Relaxed surfaces of Na2MgIn7 (P-4m2)

Miller indices refer to the conventional cell with roughly a = 4.7 Å, c = 12.8 Å. A slab's termination, or an adsorbate's site, needn't be the most stable one. Unless it was free, the lattice is the bulk crystal's, which may come from another functional.

A (110) slab (28 In, 4 Mg and 8 Na atoms), relaxed in r2SCAN with the first 14 atoms held:
40
Lattice="6.5527 0 0 0 12.938 0 0 0 27.9254" pbc="T T F"
Mg 0 0 12.325
In 3.276 0 12.325
In 0 6.469 12.325
In 3.276 6.469 12.325
In 1.638 1.808 13.963
Na 4.915 3.119 13.963
In 1.638 4.606 13.963
In 4.915 8.332 13.963
Na 1.638 9.819 13.963
In 4.915 11.13 13.963
In 0 0 15.601
Mg 3.276 0 15.601
In 0 6.469 15.601
In 3.276 6.469 15.601
Na 4.03 3.326 7.799
In 0.744 4.687 8.173
In 0.85 1.862 8.308
In 5.923 7.137 8.812
In 6.056 12.324 8.94
In 3.056 6.306 9.12
Mg 3.061 0.057 9.185
In 5.095 1.817 10.59
In 5.149 4.633 10.643
In 1.506 8.302 10.599
Na 4.728 9.742 10.73
In 1.52 11.072 10.714
Na 1.985 3.273 11.042
Na 5.262 9.665 16.883
In 4.796 1.866 17.211
Na 1.452 3.196 17.195
In 4.782 4.636 17.326
In 1.873 8.305 17.282
In 1.818 11.121 17.335
Mg 6.338 12.881 18.74
In 6.332 6.632 18.805
In 2.779 0.614 18.985
In 2.647 5.801 19.113
In 4.126 11.076 19.618
In 4.021 8.251 19.753
Na 0.753 9.612 20.127

A (110) slab (28 In, 4 Mg and 8 Na atoms), relaxed in r2SCAN with the first 20 atoms held:
40
Lattice="6.5527 0 0 0 12.938 0 0 0 26.2872" pbc="T T F"
In 0 0 10.686
Mg 3.276 0 10.686
In 0 6.469 10.686
In 3.276 6.469 10.686
In 4.915 1.808 12.325
Na 1.638 3.119 12.325
In 4.915 4.606 12.325
In 1.638 8.332 12.325
Na 4.915 9.819 12.325
In 1.638 11.13 12.325
Mg 0 0 13.963
In 3.276 0 13.963
In 0 6.469 13.963
In 3.276 6.469 13.963
In 1.638 1.808 15.601
Na 4.915 3.119 15.601
In 1.638 4.606 15.601
In 4.915 8.332 15.601
Na 1.638 9.819 15.601
In 4.915 11.13 15.601
In 0 6.469 7.367
In 3.276 6.469 7.405
Mg 0 0 7.55
In 3.276 0 7.47
In 1.71 1.843 9.034
In 1.61 4.605 9.026
In 4.942 8.333 9.026
In 4.842 11.095 9.034
Na 4.895 3.252 9.064
Na 1.657 9.687 9.064
Mg 3.276 0 17.198
In 0 6.469 17.322
In 0 0 17.37
In 3.276 6.469 17.39
Na 1.593 3.089 18.659
In 4.949 4.504 18.708
In 1.604 8.434 18.708
Na 4.959 9.849 18.659
In 4.741 1.694 18.965
In 1.812 11.244 18.965

A (112) slab (28 In, 4 Mg and 8 Na atoms), relaxed in r2SCAN with the first 20 atoms held:
40
Lattice="6.5527 0 0 0 14.5028 0 0 0 24.8778" pbc="T T F"
In 4.915 13.895 10.333
In 4.915 6.693 10.358
Na 1.638 0.562 10.925
In 0 4.291 10.977
In 3.276 4.291 10.977
Na 1.638 8.019 11.03
Mg 0 11.542 10.977
In 3.276 11.542 10.977
In 4.915 1.888 11.597
In 4.915 9.189 11.622
In 1.638 5.213 13.281
In 1.638 12.415 13.256
Na 4.915 13.585 13.848
In 0 2.81 13.9
In 3.276 2.81 13.9
In 0 10.062 13.9
Mg 3.276 10.062 13.9
Na 4.915 6.539 13.952
In 1.638 0.408 14.52
In 1.638 7.709 14.545
In 1.988 0.562 7.726
In 1.817 7.819 7.803
In 3.533 5.492 7.869
In 6.493 5.589 7.94
Mg 3.609 12.699 7.89
In 0.038 12.895 8.012
Na 5.046 2.135 8.166
Na 5.094 9.418 8.248
In 1.684 3.275 8.567
In 1.743 10.555 8.592
In 4.96 3.826 16.311
In 5.019 11.049 16.286
Na 1.817 12.185 16.63
Na 1.77 4.966 16.712
In 3.217 1.512 16.937
In 3.315 8.709 16.866
In 0.257 1.609 17.009
Mg 0.333 8.905 16.988
In 5.094 13.785 17.075
In 5.264 6.539 17.152

A (111) slab (56 In, 8 Mg and 16 Na atoms), relaxed in r2SCAN with the first 28 atoms held:
80
Lattice="6.5527 0 0 0 26.6928 0 0 0 27.5244" pbc="T T F"
In 4.915 10.388 11.73
In 1.638 23.734 11.73
In 0 5.467 12.174
In 3.276 5.467 12.174
In 0 18.813 12.174
In 3.276 18.813 12.174
In 4.915 0.546 12.618
In 1.638 13.892 12.618
Na 1.638 1.817 12.94
Na 4.915 15.164 12.94
In 4.915 3.259 13.305
In 1.638 16.605 13.305
In 0 11.738 13.762
Mg 3.276 11.738 13.762
Mg 0 25.084 13.762
In 3.276 25.084 13.762
In 1.638 6.871 14.22
In 4.915 20.217 14.22
Na 4.915 8.312 14.585
Na 1.638 21.658 14.585
In 1.638 9.583 14.906
In 4.915 22.93 14.906
In 0 4.662 15.35
In 3.276 4.662 15.35
In 0 18.009 15.35
In 3.276 18.009 15.35
In 4.915 13.088 15.794
In 1.638 26.435 15.794
In 3.692 26.647 7.534
Mg 0.2 26.551 7.551
In 2.586 8.005 8.423
Na 2.005 23.257 8.396
Na 5.905 9.533 8.494
In 4.008 5.54 8.605
In 0.611 19.092 8.566
In 5.609 21.487 8.583
In 5.151 24.28 8.581
In 0.243 6.348 9.124
In 3.467 19.582 9.118
In 2.69 10.686 9.234
In 1.913 1.318 9.395
Na 5.158 2.517 9.783
In 5.852 14.606 9.763
Na 2.165 16.179 9.898
In 1.836 4.056 10.02
In 5.218 17.356 10.009
Mg 0.491 12.152 10.538
Mg 3.427 25.765 10.555
In 0.103 25.964 10.609
In 3.665 12.942 10.664
In 4.655 7.677 10.944
In 1.415 21.032 10.957
Na 4.759 22.426 11.63
Na 1.381 8.813 11.661
Na 4.657 1.316 15.863
Na 1.482 14.396 15.894
In 1.379 2.452 16.58
In 4.691 15.79 16.567
In 3.38 10.858 16.916
In 0.388 23.88 16.86
Mg 0.15 11.057 16.97
Mg 3.767 24.671 16.987
In 5.113 6.074 17.505
In 1.942 19.466 17.515
Na 5.441 20.643 17.627
Na 1.882 7.612 17.741
In 2.575 22.216 17.761
In 5.189 8.812 18.129
In 5.966 26.136 18.291
In 3.52 3.781 18.4
In 0.191 17.24 18.407
In 0.731 4.589 18.919
In 1.875 12.542 18.943
In 2.333 15.335 18.941
Na 2.629 0.596 19.03
In 3.888 17.73 18.958
In 5.863 2.124 19.101
Na 5.281 13.565 19.128
In 0.416 10.175 19.991
Mg 3.477 10.271 19.974

A (101) slab (21 In, 3 Mg and 6 Na atoms), relaxed in r2SCAN with the first 12 atoms held:
30
Lattice="4.6335 0 0 0 13.7427 0 0 0 27.9842" pbc="T T F"
Na 0 0.593 11.772
Na 2.317 7.682 11.85
In 2.317 3.747 12.902
Mg 0 10.618 12.902
In 0 5.501 13.53
In 2.317 12.32 13.511
In 2.317 1.212 14.455
In 0 8.135 14.473
In 0 2.966 15.083
In 2.317 9.837 15.083
Na 0 12.774 16.134
Na 2.317 6.119 16.212
Na 0 2.328 7.842
In 2.317 5.236 8.465
Mg 0 12.192 8.804
In 2.317 0.114 8.876
In 0 6.97 9.097
In 2.317 2.7 10.093
In 0 9.576 10.165
In 0 4.499 10.728
In 2.317 11.382 10.687
Mg 0 9.148 17.246
In 2.317 2.092 17.278
In 0 3.85 17.944
In 2.317 10.839 17.952
In 0 6.577 18.719
In 2.317 13.447 19.007
In 2.317 8.166 19.129
In 0 1.422 19.656
Na 2.317 4.48 20.081

A (100) slab (21 In, 3 Mg and 6 Na atoms), relaxed in r2SCAN with the first 10 atoms held:
30
Lattice="4.6335 0 0 0 12.938 0 0 0 26.4036" pbc="T T F"
Mg 0 0 12.043
In 2.317 1.808 12.043
In 2.317 4.606 12.043
In 0 6.469 12.043
Na 2.317 9.819 12.043
In 2.317 0 14.36
Na 0 3.119 14.36
In 2.317 6.469 14.36
In 0 8.332 14.36
In 0 11.13 14.36
In 2.317 1.833 7.22
In 2.317 4.668 7.333
In 0 6.523 7.252
Mg 0 0.128 7.53
Na 2.317 9.602 7.732
In 0 8.301 9.647
In 2.317 0.036 9.673
Na 0 3.202 9.715
In 2.317 6.432 9.708
In 0 11.129 9.742
Mg 0 0.008 16.676
In 2.317 1.846 16.697
Na 2.317 9.671 16.681
In 2.317 4.683 16.785
In 0 6.578 16.751
Na 0 3.243 18.701
In 2.317 12.77 18.846
In 0 11.068 19.009
In 2.317 6.383 19.207
In 0 8.239 19.223

A (102) slab (21 In, 3 Mg and 6 Na atoms), relaxed in r2SCAN with the first 13 atoms held:
30
Lattice="4.6335 0 0 0 15.9144 0 0 0 26.1207" pbc="T T F"
In 2.317 1.212 11.177
Na 2.317 5.284 11.244
In 2.317 9.169 11.177
In 2.317 14.263 11.975
In 0 2.727 12.262
Na 0 11.705 12.993
Mg 0 7.82 13.06
In 0 15.777 13.06
In 0 5.002 13.891
In 2.317 9.29 14.113
In 2.317 6.471 14.944
In 2.317 14.428 14.944
Na 2.317 2.586 15.011
In 2.317 3.626 7.607
In 2.317 0.565 7.944
Na 2.317 7.275 7.923
In 0 5.07 8.758
In 0 2.132 9.252
Na 0 14.407 9.346
Mg 0 10.446 9.504
In 0 7.584 10.133
In 2.317 12.029 10.175
In 2.317 11.649 15.777
In 0 0.137 16.148
In 0 13.17 16.831
Mg 0 6.103 16.881
Na 0 9.644 16.887
In 0 2.957 17.012
In 2.317 4.53 17.747
In 2.317 7.611 17.919

A (211) slab (42 In, 6 Mg and 12 Na atoms), relaxed in r2SCAN with the first 24 atoms held:
60
Lattice="10.3607 0 0 -4.1443 13.1029 0 0 0 26.8105" pbc="T T F"
In 5.18 0.819 11.216
In -2.072 7.371 11.216
In 3.108 5.531 11.511
In 6.216 12.137 11.502
In 6.216 9.374 11.945
In 3.108 2.768 11.953
Mg 8.289 0.983 12.239
In 1.036 7.535 12.239
Na -1.036 11.006 12.733
Na 6.216 4.227 12.769
In 1.036 1.147 13.262
In 4.144 7.698 13.262
In 2.072 12.465 13.548
In -1.036 5.859 13.557
In 9.325 3.096 13.999
In 2.072 9.702 13.991
Mg 4.144 1.311 14.285
In 7.253 7.862 14.285
Na 2.072 4.555 14.815
Na 5.18 11.334 14.779
In 7.253 1.475 15.308
In 0 8.026 15.308
In 5.18 6.186 15.603
In -2.072 12.793 15.594
In -0.688 4.685 7.68
In -1.526 7.472 7.889
In 2.52 11.084 7.876
In 3.162 8.373 8.194
Mg 6.018 0.718 8.255
In 0.014 2.027 8.282
Na 4.219 3.817 9.014
Na -3.003 10.265 8.958
In 1.43 6.277 9.076
In 4.688 12.864 9.101
In -0.062 11.865 9.31
In 7.214 5.34 9.398
In 0.249 9.042 9.786
In 7.504 2.557 9.877
Mg 2.007 0.694 10.047
In 5.116 7.255 10.013
Na 0.062 3.967 11.051
Na 3.201 10.533 11.083
In -2.12 10.032 15.893
In 5.214 3.409 16.069
Mg -0.2 1.297 16.304
In 2.993 8.025 16.309
Na 0.911 11.35 16.719
Na 8.196 5.507 16.763
In 2.893 1.879 17.389
In 0.593 3.695 17.649
In 6.393 8.202 17.595
In 0.874 6.479 17.751
In 3.856 12.873 17.759
In 4.168 10.068 18.051
Mg 5.593 1.354 18.258
In 8.196 2.676 18.333
Na 3.764 5.221 18.425
In -1.081 8.7 18.362
Na -3.313 11.714 18.445
In 1.784 8.876 19.256
